Relaxed structures: amorphous SiO2/HfO2 with an oxide layer of 75% Sr and 25% Yb

Each slab has the added oxide between SiO2 below and HfO2 above. Learned potentials melted, quenched and relaxed it. DFT then relaxed only its middle, for up to 12 steps.

A slab (Hf24O105Si24Sr6Yb2), relaxed in r2SCAN:
161
Lattice="10.5 0 0 0 10.5 0 0 0 30" pbc="T T F"
O 4.485 0.013 5.213
O 4.401 7.62 5.276
O 4.502 2.638 5.76
Si 3.951 9.093 5.812
O 2.312 8.982 5.853
O 3.802 5.15 5.955
Si 5.057 1.201 6.21
O 6.688 1.162 6.375
O 2.048 3.235 6.587
Si 3.596 3.694 6.604
Si 4.222 6.594 6.556
O 0.42 6.954 6.99
Si 1.615 8.083 7.062
O 10.227 4.294 7.213
O 8.996 0.065 7.262
O 5.656 6.439 7.299
O 4.698 9.013 7.276
O 8.428 6.353 7.488
O 2.917 7.122 7.471
Si 7.608 0.792 7.691
O 4.47 0.941 7.727
Si 0.862 3.185 7.688
Si 9.959 5.845 7.729
O 0.477 1.61 7.87
O 0.916 9.347 7.863
Si 10.395 0.1 8.124
O 4.059 3.789 8.151
Si 6.963 6.134 8.191
Si 5.059 10.08 8.424
O 6.933 4.547 8.482
O 8.03 2.126 8.562
O 6.671 10.283 8.59
O 1.39 3.783 9.114
O 10.436 5.927 9.258
Si 7.269 3.286 9.384
O 6.817 6.98 9.556
Si 4.362 3.438 9.735
O 9.901 10.391 9.658
O 5.842 2.652 9.867
O 4.382 10.011 9.877
Si 0.94 4.975 10.099
O 4.189 7.562 10.297
O 4.727 4.927 10.412
O 2.231 5.818 10.537
O 3.396 2.668 10.711
O 8.12 3.597 10.715
O 8.111 8.766 10.83
Si 3.765 6.138 10.896
Si 7.518 7.247 11.012
Si 9.527 9.543 10.977
O 8.685 6.144 11.107
Si 4.117 8.967 11.123
O 0.109 4.422 11.363
O 0.177 8.491 11.392
Sr 6.598 0.765 11.73
Si 9.023 4.649 11.65
O 2.664 9.083 11.829
O 9.198 0.121 12.161
O 0.957 1.454 12.233
O 5.23 9.333 12.202
O 6.616 7.104 12.334
O 3.935 6.346 12.507
Si 1.31 8.58 12.569
Yb 2.701 2.411 12.744
O 8.558 4.487 13.133
Sr 6.108 4.723 13.05
Si 10.462 0.641 13.166
O 1.472 7.072 13.213
O 5.026 2.185 13.301
O 2.479 4.426 13.26
Si 2.707 5.992 13.572
O 0.739 9.704 13.596
Hf 6.229 8.474 14
O 6.435 0.065 14.19
O 9.768 1.318 14.425
Si 5.549 1.37 14.663
O 7.981 8.235 14.7
O 1.954 1.913 14.881
Sr 9.876 5.869 14.905
O 3.225 6.193 15.043
O 6.699 5.017 15.259
O 6.635 2.347 15.406
O 4.297 0.984 15.552
O 5.314 7.828 15.553
O 2.697 8.895 15.657
O 8.95 3.611 15.82
Sr 3.442 3.817 15.825
O 1.038 4.415 15.829
Hf 0.247 2.614 15.901
Si 7.35 3.726 15.97
Sr 8.441 10.427 16.015
Hf 2.448 0.228 16.094
O 0.524 0.472 16.797
Hf 3.508 7.402 16.767
Sr 7.389 7.044 16.868
O 9.868 6.567 17.209
O 7.071 3.978 17.556
O 3.397 5.465 17.597
O 4.599 2.937 17.723
O 0.863 2.799 17.787
O 8.685 1.426 17.93
O 6.041 0.03 18.023
O 3.052 0.308 17.998
O 1.827 7.797 18.011
O 8.605 8.96 18.115
Yb 1.254 4.956 18.236
O 4.331 8.29 18.435
O 6.106 6.332 18.622
Hf 10.292 7.837 18.692
Hf 0.138 1.117 18.809
Hf 4.725 1.31 18.826
Hf 5.154 4.55 18.867
Hf 7.976 3.002 19.066
Hf 2.834 9.274 19.378
Hf 7.536 10.246 19.355
O 0.831 9.46 19.61
O 6.623 1.708 19.723
O 0.209 6.188 19.719
O 9.783 2.967 19.785
O 1.766 4.095 20.111
Hf 5.36 7.395 20.102
O 9.274 0.305 20.17
O 6.741 4.147 20.154
O 4.192 5.729 20.162
O 4.401 3.016 20.318
O 1.389 1.289 20.398
O 3.883 0.32 20.471
O 6.798 8.835 20.532
O 9.449 8.055 20.852
O 3.601 8.247 20.981
Hf 0.551 2.898 21.356
Hf 3.203 4.561 21.484
Hf 5.953 2.732 21.68
Hf 0.136 6.402 21.745
O 6.369 6.705 21.747
Hf 10.457 9.88 21.67
O 6.69 0.765 21.865
O 2.145 6.135 22.01
Hf 3.049 1.044 22.245
O 10.239 4.469 22.291
Hf 7.911 8.087 22.326
O 10.197 1.301 22.387
O 2.297 2.972 22.417
O 4.931 4.596 22.519
O 1.763 10.099 22.548
O 7.719 3.176 22.582
O 0.677 8.01 22.796
Hf 2.768 8.168 22.8
O 8.853 9.767 22.943
O 8.975 6.509 23.032
O 4.765 1.787 23.069
Hf 8.487 1.425 23.503
Hf 5.572 6.309 23.542
O 3.885 9.901 23.5
Hf 5.805 10.352 23.482
Hf 8.611 4.552 23.717
O 6.37 8.38 23.652
O 3.818 7.041 24.044
O 6.957 5.311 24.516
O 9.209 2.896 24.622
O 7.045 0.733 24.672

A slab (Hf24O105Si24Sr6Yb2), relaxed in r2SCAN:
161
Lattice="10.5 0 0 0 10.5 0 0 0 29" pbc="T T F"
O 0.985 2.749 5.392
O 1.237 5.369 5.519
O 4.037 5.784 5.59
O 2.299 7.861 5.744
O 2.121 0.061 5.766
O 10.129 0.573 5.767
O 9.185 4.072 5.975
Si 1.067 1.28 6.101
Si 0.334 4.105 6.089
O 6.572 4.59 6.078
Si 2.515 6.272 6.067
O 6.233 7.219 6.138
O 8.583 8.67 6.071
O 7.373 2.01 6.154
Si 5.492 5.781 6.404
Si 7.741 3.559 6.606
Si 1.964 9.177 6.641
O 6.373 9.893 6.611
Si 9.562 9.841 6.679
Si 7.108 8.425 6.77
Si 7.122 0.737 7.169
O 0.416 9.106 7.191
O 8.574 0.166 7.696
O 1.441 1.63 7.67
O 0.587 4.054 7.69
O 2.531 6.176 7.684
O 5.068 5.57 7.964
O 2.905 9.26 7.967
O 3.155 3.699 8.235
O 7.752 3.458 8.261
O 7.347 8.009 8.33
O 6.284 1.317 8.426
Si 1.657 3.068 8.406
Si 3.575 5.255 8.519
Si 2.504 9.247 9.578
O 1.24 2.968 9.947
Si 7.641 7.89 9.906
Si 6.03 1.091 9.991
Sr 7.047 4.329 10.108
O 3.73 5.63 10.069
O 5.396 10.131 10.136
O 2.496 0.166 10.232
O 3.651 8.247 10.245
O 1.181 8.346 10.152
O 8.422 6.512 10.341
O 6.177 7.611 10.538
O 5.122 2.321 10.612
O 8.373 9.159 10.591
Si 5.048 8.741 10.821
O 7.372 1.068 10.91
O 0.08 5.177 10.862
O 9.096 3.18 11.015
Si 0.173 3.543 11.005
Si 3.368 5.626 11.626
Si 9.389 5.993 11.582
Si 8.3 10.43 11.632
Si 1.123 7.83 11.687
O 1.995 6.415 11.948
O 3.418 4.044 11.952
Si 4.708 3.028 12.053
O 9.648 0.594 12.193
O 10.095 7.342 12.185
Sr 1.779 0.697 12.345
O 0.699 3.017 12.448
O 5.989 3.945 12.417
O 5.045 8.869 12.43
O 4.358 6.337 12.725
O 8.576 5.251 12.792
O 1.569 8.781 12.883
O 7.528 9.873 12.984
Yb 9.202 2.59 13.061
O 4.206 1.958 13.152
Si 5.127 7.618 13.447
O 6.54 6.982 13.901
O 7.416 1.88 14.047
Yb 6.808 4.835 14.079
Si 7.376 0.308 14.386
Sr 2.172 6.91 14.437
Sr 8.779 7.993 14.496
O 4.206 8.131 14.679
O 2.811 0.437 14.883
Hf 3.582 2.323 15.013
O 2.195 3.706 14.952
O 9.776 3.308 15.119
O 5.042 3.849 15.114
O 5.982 10.306 15.061
O 8.622 10.277 15.272
O 0.113 6.31 15.731
Hf 4.255 9.858 15.763
Hf 0.655 4.292 16.007
O 3.587 5.721 16.345
O 6.388 5.558 16.383
Si 4.933 4.784 16.456
Sr 10.026 1.225 16.577
O 4.316 1.327 16.723
O 8.442 7.789 17.259
O 4.179 8.559 17.312
O 1.213 2.928 17.408
O 1.491 8.075 17.606
O 4.818 3.772 17.738
Hf 10.194 6.937 17.77
O 8.303 2.129 17.917
O 1.125 5.421 17.96
Hf 2.963 6.646 18.045
O 8.89 5.324 18.102
Hf 7.084 6.509 18.127
O 0.151 0.006 18.547
O 4.992 6.414 18.485
Hf 4.677 1.492 18.685
O 5.927 10.464 18.692
Hf 8.285 3.563 19.115
Sr 8.311 10.019 19.12
O 3.329 10.41 19.149
Hf 1.514 3.754 19.165
Hf 4.848 8.874 19.155
Hf 1.447 9.363 19.272
O 6.859 5.071 19.491
O 3.012 5.168 19.456
Hf 4.934 4.572 19.615
O 10.309 7.927 19.599
O 6.682 7.986 19.582
O 3.244 2.673 19.674
O 6.26 2.651 19.679
O 3.082 7.888 19.724
O 10.17 3.168 19.76
O 1.369 1.005 21.306
O 4.878 1.008 21.304
O 8.379 1.008 21.299
O 1.367 6.257 21.308
O 4.876 6.262 21.304
O 8.374 6.261 21.31
O 1.372 3.529 21.506
O 4.875 3.533 21.496
O 8.373 3.535 21.497
O 1.382 8.782 21.503
O 4.881 8.785 21.494
O 8.384 8.783 21.502
Hf 3.124 2.417 21.791
Hf 6.626 2.417 21.785
Hf 10.121 2.415 21.789
Hf 3.131 7.668 21.789
Hf 6.63 7.668 21.79
Hf 10.131 7.665 21.796
Hf 1.373 5 22.891
Hf 4.876 5.002 22.885
Hf 8.373 5.001 22.891
Hf 1.382 10.251 22.891
Hf 4.883 10.25 22.886
Hf 8.384 10.253 22.887
O 3.127 1.042 23.259
O 6.635 1.042 23.255
O 10.125 1.04 23.261
O 10.119 3.849 23.318
O 3.127 3.853 23.316
O 6.622 3.851 23.314
O 3.123 6.292 23.257
O 6.622 6.294 23.263
O 10.125 6.29 23.268
O 3.137 9.101 23.318
O 6.63 9.101 23.316
O 10.135 9.098 23.323

A slab (Hf24O105Si24Sr6Yb2), relaxed in r2SCAN:
161
Lattice="10.5 0 0 0 10.5 0 0 0 29" pbc="T T F"
O 5.09 1.649 5.289
O 2.459 2.173 5.304
O 3.092 10.142 5.271
O 7.808 2.2 5.554
O 2.63 7.328 5.578
Si 3.602 1.123 5.774
O 6.095 4.151 5.815
O 10.441 2.784 5.869
O 9.418 0.23 6.032
Si 6.279 2.517 6.005
O 2.141 4.635 5.962
O 0.182 6.115 6.024
Si 3.26 8.761 6.121
Si 1.507 3.139 6.201
Si 9.194 1.832 6.33
O 4.846 8.746 6.345
Si 1.749 6.162 6.354
O 8.343 5.433 6.461
O 9.32 8.074 6.588
Si 6.777 5.261 6.806
O 6.265 6.781 6.761
O 7.219 9.412 6.884
Si 9.443 6.507 6.96
Si 8.832 9.543 6.985
Si 6.088 8.315 7.251
O 3.617 1.126 7.405
O 6.202 2.205 7.604
O 2.619 8.9 7.599
O 1.699 2.822 7.796
O 8.988 1.961 7.955
O 1.749 6.509 7.962
O 6.53 4.688 8.305
Si 3.077 2.262 8.432
O 4.138 3.494 8.532
O 9.324 9.931 8.483
O 9.465 6.393 8.591
Si 5.746 3.326 8.682
Si 2.61 7.685 8.674
O 5.972 8.357 8.884
O 3.969 6.852 8.987
Si 9.353 0.93 9.149
O 3.056 1.362 9.775
O 0.183 1.548 9.85
Si 4.919 7.893 9.939
O 1.673 8.148 9.911
O 9.811 4.071 9.991
Si 9.424 5.648 10.052
O 6.03 3.037 10.236
O 8.235 0.929 10.328
O 4.072 9.207 10.341
Si 3.616 0.248 10.839
Si 0.173 2.915 10.809
O 7.972 5.865 10.783
O 0.07 6.322 10.963
O 5.605 7.095 11.149
O 5.045 0.871 11.333
O 1.592 3.382 11.335
Sr 3.369 4.908 11.252
Si 1.08 7.539 11.316
Si 5.707 2.314 11.68
O 8.009 8.289 11.727
Si 7.168 6.877 11.79
Si 8.486 1.347 11.873
O 2.636 0.019 12.054
O 9.687 2.42 12.053
O 2.333 6.963 12.133
O 0.151 8.621 12.129
O 7.117 1.994 12.443
O 4.719 3.246 12.539
Si 9.152 8.885 12.728
O 8.9 0.034 12.758
O 6.878 6.487 13.283
Sr 3.65 8.677 13.384
Sr 3.069 1.762 13.654
O 4.732 0.04 14.316
O 9 8.405 14.258
O 4.65 7.051 15.101
Yb 6.822 7.431 15.248
Sr 8.544 0.446 15.282
Sr 5.447 4.084 15.647
Sr 10.496 6.955 15.742
O 2.424 8.517 15.682
O 3.843 2.133 15.876
O 6.782 1.94 16.023
O 7.482 5.655 16.017
O 2.342 5.874 15.969
Si 3.308 7.179 16.001
Hf 5.209 0.62 16.097
O 6.88 9.449 16.063
O 3.762 0.075 17.529
O 3.646 7.336 17.614
O 8.87 7.531 17.57
O 1.112 0.297 17.68
O 8.786 0.444 17.653
O 3.671 4.085 17.733
Yb 2.482 2.188 17.773
O 8.79 3.839 17.776
O 1.064 3.957 17.759
O 6.336 7.402 17.81
O 6.297 3.943 17.885
O 1.076 7.401 17.868
O 6.254 0.434 18.037
Hf 7.628 5.615 18.031
Hf 2.296 9.162 18.036
Hf 7.54 9.171 18.103
Hf 7.553 2.206 18.15
Hf 2.322 5.536 18.156
Hf 10.244 0.451 19.255
Hf 10.219 3.85 19.283
Hf 4.982 7.357 19.348
Hf 10.154 7.459 19.325
Hf 4.835 0.321 19.415
O 3.864 2.085 19.365
Hf 4.92 3.915 19.359
O 9.112 5.711 19.425
O 9.054 2.108 19.544
O 3.736 9.059 19.515
O 9.054 9.198 19.503
O 3.786 5.712 19.607
O 1.062 2.134 19.706
O 1.085 9.192 19.731
O 6.346 2.238 19.815
O 1.077 5.623 19.783
O 6.332 5.676 19.764
O 6.301 9.1 19.783
O 5.17 0.409 21.435
O 10.421 0.414 21.423
O 5.166 3.904 21.437
O 10.416 3.91 21.424
O 5.167 7.4 21.436
O 10.418 7.412 21.425
O 2.45 0.409 21.619
O 7.698 0.407 21.629
O 2.446 3.913 21.621
O 7.693 3.904 21.637
O 2.447 7.412 21.621
O 7.696 7.406 21.632
Hf 1.332 2.16 21.902
Hf 6.581 2.154 21.924
Hf 1.331 5.661 21.905
Hf 6.581 5.655 21.923
Hf 1.333 9.161 21.905
Hf 6.584 9.156 21.919
Hf 3.916 0.407 23.016
Hf 9.173 0.408 23.014
Hf 3.914 3.909 23.017
Hf 9.173 3.905 23.016
Hf 3.915 7.408 23.017
Hf 9.171 7.407 23.015
O 2.769 2.16 23.432
O 5.211 2.155 23.396
O 8.026 2.154 23.449
O 10.469 2.161 23.381
O 2.769 5.662 23.437
O 5.212 5.653 23.396
O 8.027 5.659 23.445
O 10.467 5.659 23.382
O 2.768 9.159 23.439
O 5.211 9.157 23.386
O 8.025 9.159 23.445
O 10.467 9.163 23.38

A slab (Hf24O105Si24Sr6Yb2), relaxed in r2SCAN:
161
Lattice="10.5 0 0 0 10.5 0 0 0 29" pbc="T T F"
O 4.387 8.602 5.217
O 2.157 7.042 5.357
O 7.006 9.18 5.382
O 1.742 9.541 5.435
O 4.971 0.527 5.627
O 9.665 8.575 5.644
Si 2.89 8.423 5.792
Si 5.517 9.542 5.934
O 10.315 5.756 6.037
O 5.868 2.868 6.071
O 2.182 4.626 6.096
O 7.888 6.806 6.141
O 10.125 0.453 6.165
O 8.047 4.34 6.241
Si 8.16 8.385 6.216
Si 1.388 6 6.334
Si 0.329 9.527 6.254
O 3.144 2.26 6.38
Si 4.702 1.822 6.538
O 0.4 2.81 6.555
Si 8.85 5.644 6.705
Si 1.938 3.24 6.859
Si 7.188 3.207 6.963
Si 9.874 1.693 7.136
O 8.286 2.009 7.119
O 3.113 8.473 7.409
O 5.635 9.435 7.547
O 8.072 8.752 7.81
O 0.643 9.047 7.792
O 1.496 6.551 7.866
O 4.987 1.571 8.131
O 8.966 5.626 8.329
Si 1.843 8.073 8.333
O 1.97 3.516 8.444
O 6.578 3.609 8.433
O 10.328 1.296 8.621
Si 6.776 9.222 8.674
Si 5.521 2.639 9.23
O 6.045 8.02 9.574
O 2.188 1.281 9.813
Si 2.571 2.875 9.793
O 4.142 3.284 9.794
Si 9.491 6.054 9.79
O 2.373 8.478 9.782
Si 0.597 0.893 9.944
O 10.325 7.458 9.9
O 7.219 10.3 9.851
O 6.332 2.065 10.488
O 10.379 4.906 10.483
O 0.168 9.966 10.541
O 8.174 6.27 10.711
O 10.467 2.053 10.838
O 5.443 5.656 10.907
Si 5.559 7.255 10.921
O 2.014 3.602 11.145
Si 6.951 0.717 11.249
Si 0.014 8.488 11.164
Si 2.794 8.713 11.35
O 4.035 7.621 11.539
Si 0.668 4.395 11.823
O 8.267 1.506 12.019
O 1.357 8.156 12.031
Sr 6.961 4.014 12.139
O 6.581 7.723 12.146
O 9.226 8.25 12.144
O 3.185 10.043 12.066
Yb 3.748 5.025 12.187
Si 8.076 7.061 12.16
Si 9.825 1.934 12.314
O 6.111 0.149 12.449
O 4.788 3.363 12.581
O 10.043 3.523 12.71
O 1.461 5.435 12.719
O 0.287 0.932 13.128
O 8.266 5.974 13.278
Sr 3.94 1.411 13.46
O 4.477 5.841 13.95
Sr 4.616 8.152 14.279
Sr 0.812 7.224 14.476
Si 0.542 0.571 14.758
O 0.149 9.521 14.821
O 2.103 0.924 15.07
O 3.022 3.318 15.191
Sr 8.295 9.674 15.268
O 9.848 1.516 15.413
Sr 7.769 5.549 15.594
O 5.911 3.98 15.7
Hf 4.125 4.814 15.654
O 6.469 7.833 15.658
O 2.871 6.798 15.882
O 9.493 7.191 15.967
Hf 2.604 1.963 16.833
O 4.469 1.114 16.965
O 7.849 1.095 17.223
O 0.871 0.761 17.27
O 8.297 3.698 17.323
Hf 9.705 2.05 17.387
Yb 6.136 2.511 17.388
O 0.966 3.341 17.395
O 4.403 8.937 17.383
O 4.025 3.647 17.492
Hf 6.195 7.853 17.619
O 0.988 8.447 17.631
O 8.004 8.999 17.559
Hf 2.853 7.602 17.715
O 4.803 6.339 17.814
Hf 9.565 7.616 17.857
O 7.616 6.449 18.06
O 9.993 5.889 18.742
O 2.445 5.959 18.766
O 2.69 0.915 18.859
Hf 0.97 10.151 18.941
Hf 4.401 10.404 18.884
Hf 0.984 4.517 19.012
Hf 4.241 4.811 19.045
Hf 8.166 4.758 18.986
Hf 7.847 10.424 19.005
O 9.664 0.851 19.056
O 6.094 1.003 19.125
O 6.206 3.957 19.26
O 6.181 8.907 19.421
O 9.722 3.493 19.517
O 2.77 8.898 19.455
O 9.717 8.873 19.515
O 2.693 3.599 19.608
O 0.95 4.811 21.124
O 4.451 4.812 21.126
O 7.953 4.809 21.125
O 0.959 10.062 21.12
O 4.458 10.057 21.121
O 7.952 10.061 21.123
O 0.951 2.286 21.318
O 4.454 2.284 21.312
O 7.949 2.283 21.316
O 0.948 7.535 21.319
O 4.452 7.532 21.322
O 7.956 7.531 21.313
Hf 2.702 3.401 21.604
Hf 6.201 3.403 21.607
Hf 9.7 3.401 21.607
Hf 2.701 8.649 21.604
Hf 6.205 8.649 21.605
Hf 9.701 8.651 21.604
Hf 0.953 0.814 22.705
Hf 4.454 0.813 22.703
Hf 7.95 0.815 22.707
Hf 0.947 6.063 22.71
Hf 4.449 6.063 22.712
Hf 7.952 6.065 22.709
O 2.706 1.959 23.128
O 6.199 1.964 23.134
O 9.7 1.964 23.134
O 2.699 4.767 23.08
O 6.198 4.771 23.081
O 9.699 4.771 23.08
O 2.695 7.21 23.134
O 6.204 7.212 23.132
O 9.697 7.215 23.139
O 2.706 10.018 23.076
O 6.205 10.02 23.078
O 9.706 10.024 23.072

A slab (Hf24O105Si24Sr6Yb2), relaxed in r2SCAN:
161
Lattice="10.5 0 0 0 10.5 0 0 0 29" pbc="T T F"
O 1.002 2.716 5.308
O 2.278 7.878 5.33
O 2.104 0.169 5.371
O 9.487 4.816 5.425
O 1.642 5.239 5.437
O 3.65 2.209 5.573
O 10.461 9.365 5.633
Si 2.14 1.703 5.923
Si 0.465 4.179 5.85
Si 1.547 9.244 5.912
O 4.192 6.049 6.015
Si 2.596 6.413 6.035
O 9.032 7.354 6.016
O 7.857 9.764 5.979
O 6.905 5.936 6.073
O 5.622 3.816 6.172
O 6.033 1.217 6.345
Si 8.516 5.862 6.286
Si 9.152 8.893 6.444
Si 4.952 2.414 6.521
Si 5.515 5.344 6.688
Si 6.982 0.121 7.047
O 0.287 3.91 7.44
O 1.738 9.137 7.515
O 2.01 1.713 7.559
O 2.138 6.531 7.59
O 8.753 5.523 7.85
O 6.092 9.52 7.877
O 8.085 0.843 8.03
O 4.447 2.524 8.071
O 9.304 9.105 8.079
O 5.449 5.414 8.324
O 3.814 0.083 8.439
Si 2.284 7.912 8.412
Si 9.769 4.477 8.54
Si 3.244 1.565 8.601
O 3.886 8.082 8.661
Si 4.805 9.402 8.848
Si 8.93 10.371 9.05
O 9.051 3.261 9.364
O 10.241 0.658 9.639
O 1.414 7.599 9.699
O 10.463 5.366 9.754
Si 5.821 5.627 9.914
O 2.777 2.12 9.998
O 7.316 4.915 10.122
Si 7.825 3.423 10.419
O 4.994 9.564 10.444
O 8.133 9.852 10.399
O 6.636 2.29 10.451
Si 1.121 6.217 10.499
O 6.09 7.053 10.547
O 4.822 4.653 10.766
O 2.378 5.32 10.829
Si 0.136 0.507 11.204
O 0.518 9.475 11.438
Sr 8.356 6.934 11.478
Si 2.762 1.92 11.579
Si 3.599 4.817 11.818
Si 4.13 9.569 11.822
O 1.207 1.52 11.855
O 0.558 6.911 11.874
O 2.819 8.576 11.886
O 3.708 0.682 11.962
Si 8.112 10.208 12.045
O 8.066 3.269 12.071
O 9.382 0.762 12.195
Si 6.682 2.267 12.152
O 3.068 3.308 12.317
Si 1.268 8.358 12.341
O 6.904 0.678 12.53
O 8.302 8.909 12.918
O 3.887 5.666 13.119
O 4.977 9.288 13.105
O 5.576 2.73 13.171
Sr 5.839 7.248 13.917
O 0.933 8.473 13.893
O 8.141 6.484 13.991
Yb 4.833 0.814 14.324
Sr 0.634 0.859 14.397
O 2.883 0.393 14.583
Yb 9.518 7.855 14.956
Sr 3.499 4.351 15.224
Sr 8.642 4.449 15.204
O 0.052 2.868 15.503
Sr 3.013 8.65 15.454
O 5.396 9.688 15.59
O 10.374 6.091 15.742
O 4.553 6.527 15.847
O 9.985 9.874 15.848
O 4.839 2.369 15.882
O 6.919 4.888 17.249
O 1.499 0.945 17.371
O 6.814 0.976 17.438
Hf 0.398 2.799 17.381
O 1.671 4.521 17.382
O 6.717 7.907 17.439
O 9.396 7.898 17.358
O 1.401 8.025 17.449
Hf 5.659 9.698 17.475
O 4.424 4.386 17.585
Hf 5.344 6.278 17.615
Hf 5.312 2.482 17.737
Hf 0.114 6.197 17.691
Hf 0.079 9.797 17.671
O 9.531 4.245 17.811
O 4.12 8.457 17.88
O 4.329 0.644 18.088
O 9.59 1.393 18.069
Hf 7.982 0.878 19.036
Hf 2.64 1.109 19.037
Hf 2.901 4.486 18.994
Hf 7.911 4.669 18.956
Hf 2.642 7.88 19.036
Hf 8.059 7.943 18.953
O 3.906 6.263 19.11
O 9.187 9.667 19.142
O 9.181 6.262 19.209
O 3.916 2.726 19.274
O 1.401 2.772 19.426
O 6.937 2.787 19.355
O 1.412 6.218 19.443
O 6.681 9.714 19.448
O 6.652 6.257 19.486
O 1.665 9.761 19.454
O 2.619 1.008 21.123
O 7.867 1.004 21.111
O 2.623 4.506 21.13
O 7.87 4.511 21.114
O 2.62 8.001 21.123
O 7.868 8.003 21.118
O 0.095 1.007 21.313
O 5.34 0.997 21.311
O 0.096 4.503 21.317
O 5.345 4.5 21.32
O 0.094 8.005 21.311
O 5.343 7.997 21.318
Hf 6.456 2.749 21.595
Hf 1.213 2.755 21.612
Hf 6.462 6.25 21.605
Hf 1.214 6.254 21.608
Hf 6.457 9.749 21.601
Hf 1.211 9.754 21.603
Hf 3.875 0.996 22.708
Hf 9.123 1.004 22.697
Hf 3.878 4.497 22.713
Hf 9.123 4.503 22.7
Hf 3.875 7.995 22.709
Hf 9.126 8.004 22.7
O 2.584 2.748 23.087
O 5.027 2.743 23.131
O 7.831 2.756 23.063
O 10.271 2.752 23.133
O 5.027 6.245 23.136
O 2.583 6.256 23.085
O 7.833 6.255 23.079
O 10.273 6.256 23.127
O 5.026 9.746 23.133
O 2.584 9.753 23.075
O 7.831 9.76 23.069
O 10.273 9.754 23.126

A slab (Hf24O105Si24Sr6Yb2), relaxed in r2SCAN:
161
Lattice="10.5 0 0 0 10.5 0 0 0 29" pbc="T T F"
O 3.56 4.599 5.211
O 1.228 3.155 5.414
O 5.62 2.829 5.538
O 6.222 5.467 5.465
O 1.014 5.761 5.564
O 0.452 0.403 5.809
O 6.392 0.08 5.922
Si 5.069 4.354 5.858
Si 2.032 4.522 5.863
O 8.871 6.285 5.879
O 6.923 8.059 5.987
O 0.21 8.219 6.069
Si 7.275 6.494 6.22
Si 0.953 1.858 6.375
Si 10.4 6.647 6.365
Si 6.131 1.59 6.489
Si 10.399 9.663 6.742
Si 7.186 9.444 6.801
O 8.786 9.761 6.912
O 2.431 1.623 6.985
O 7.603 1.926 7.049
O 10.278 2.245 7.429
O 4.848 4.446 7.465
O 2.263 4.556 7.475
O 5.017 1.381 7.643
O 8.531 4.134 7.804
O 7.056 6.276 7.812
Si 8.781 2.547 7.936
O 0.083 6.417 7.975
Si 3.51 1.493 8.177
O 0.661 9.747 8.187
O 6.623 9.384 8.336
Si 3.548 4.322 8.434
Si 7.683 5.137 8.743
O 3.064 0.186 8.986
O 3.448 2.837 9.081
Si 10.434 5.588 9.402
Si 1.52 10.369 9.396
O 8.915 2.182 9.516
O 3.55 5.419 9.624
O 0.347 4.012 9.666
O 6.653 4.366 9.716
O 8.849 5.732 9.736
O 0.914 1.29 9.88
Si 6.39 9.213 9.906
Si 10.372 2.524 10.275
O 0.869 6.506 10.383
O 6.998 7.738 10.375
O 4.898 9.48 10.38
O 1.476 9.223 10.554
O 9.623 8.421 10.786
O 7.508 10.009 10.88
Si 0.632 7.932 11.089
Si 3.729 5.931 11.155
Si 6.309 4.289 11.306
Si 8.122 8.504 11.317
O 3.526 7.519 11.392
O 5.302 5.583 11.556
O 10.197 2.365 11.835
O 5.775 2.886 11.774
Si 4.202 9.016 11.822
O 2.874 5.047 12.215
O 7.564 4.717 12.293
O 3.246 10.168 12.391
O 0.833 7.819 12.701
Sr 7.958 1.918 12.751
O 7.967 8.117 12.846
O 5.414 8.686 12.831
Sr 0.805 0.288 12.867
O 9.929 5.57 13.006
Sr 4.32 1.731 13.302
Yb 6.139 6.74 13.378
Si 8.581 4.874 13.621
Si 0.325 6.685 13.807
O 9.024 0.015 13.929
Si 3.034 5.159 13.868
O 6.248 0.684 14.129
O 4.256 6.15 14.196
Hf 7.235 9.552 14.249
O 8.861 3.529 14.422
O 1.623 5.851 14.384
O 3.165 3.693 14.546
O 7.755 5.92 14.526
O 0.657 1.353 14.927
O 9.991 7.282 15
O 6.397 7.923 15.122
O 6.143 3.704 15.611
Sr 0.674 3.561 15.653
Hf 9.832 0.295 15.864
O 0.786 9.368 16.084
O 8.188 9.372 16.09
Hf 8.289 7.15 16.157
Sr 4.275 7.428 16.313
Yb 4.305 3.446 16.59
O 9.007 1.967 16.883
Hf 7.592 3.51 16.87
O 8.722 5.208 16.886
O 3.422 5.292 17.011
O 2.892 1.867 17.073
O 6.769 7.182 17.496
O 6.171 2.055 17.716
O 9.722 7.348 17.809
Hf 0.617 8.819 17.869
O 0.84 4.328 17.985
Sr 6.838 10.026 18.143
O 9.869 10.379 18.074
O 2.296 7.407 18.164
O 6.129 4.535 18.43
Hf 2.483 5.213 18.737
Hf 9.678 5.433 18.764
O 5.022 8.478 18.784
O 2.246 9.887 18.806
Hf 2.684 1.493 18.938
O 8.719 3.594 18.895
O 3.72 3.445 19.03
Hf 9.469 1.744 19.054
Hf 6.154 6.464 19.149
Hf 5.658 2.783 19.426
Hf 3.28 8.358 19.567
O 4.498 1.022 19.737
O 0.844 1.475 19.715
O 7.806 1.003 19.777
O 0.865 6.014 19.817
O 7.977 6.131 19.799
O 4.158 6.228 19.775
O 2.622 2.247 21.395
O 6.124 2.251 21.392
O 9.616 2.254 21.396
O 2.638 7.496 21.388
O 6.131 7.5 21.388
O 9.623 7.501 21.395
O 2.63 4.969 21.588
O 6.13 4.972 21.591
O 9.63 4.975 21.598
O 2.626 10.221 21.584
O 6.13 10.224 21.583
O 9.628 10.223 21.587
Hf 0.877 0.837 21.878
Hf 4.378 0.838 21.873
Hf 7.878 0.843 21.875
Hf 0.882 6.085 21.878
Hf 4.381 6.088 21.875
Hf 7.878 6.091 21.88
Hf 2.628 3.501 22.981
Hf 6.127 3.501 22.98
Hf 9.625 3.502 22.985
Hf 2.632 8.749 22.973
Hf 6.131 8.752 22.973
Hf 9.629 8.754 22.978
O 4.377 2.207 23.348
O 0.887 7.455 23.345
O 4.385 7.458 23.346
O 0.872 2.205 23.351
O 7.871 2.209 23.353
O 0.882 4.647 23.41
O 4.376 4.651 23.406
O 7.877 4.652 23.41
O 7.875 7.46 23.352
O 0.88 9.896 23.404
O 4.379 9.9 23.398
O 7.881 9.903 23.401
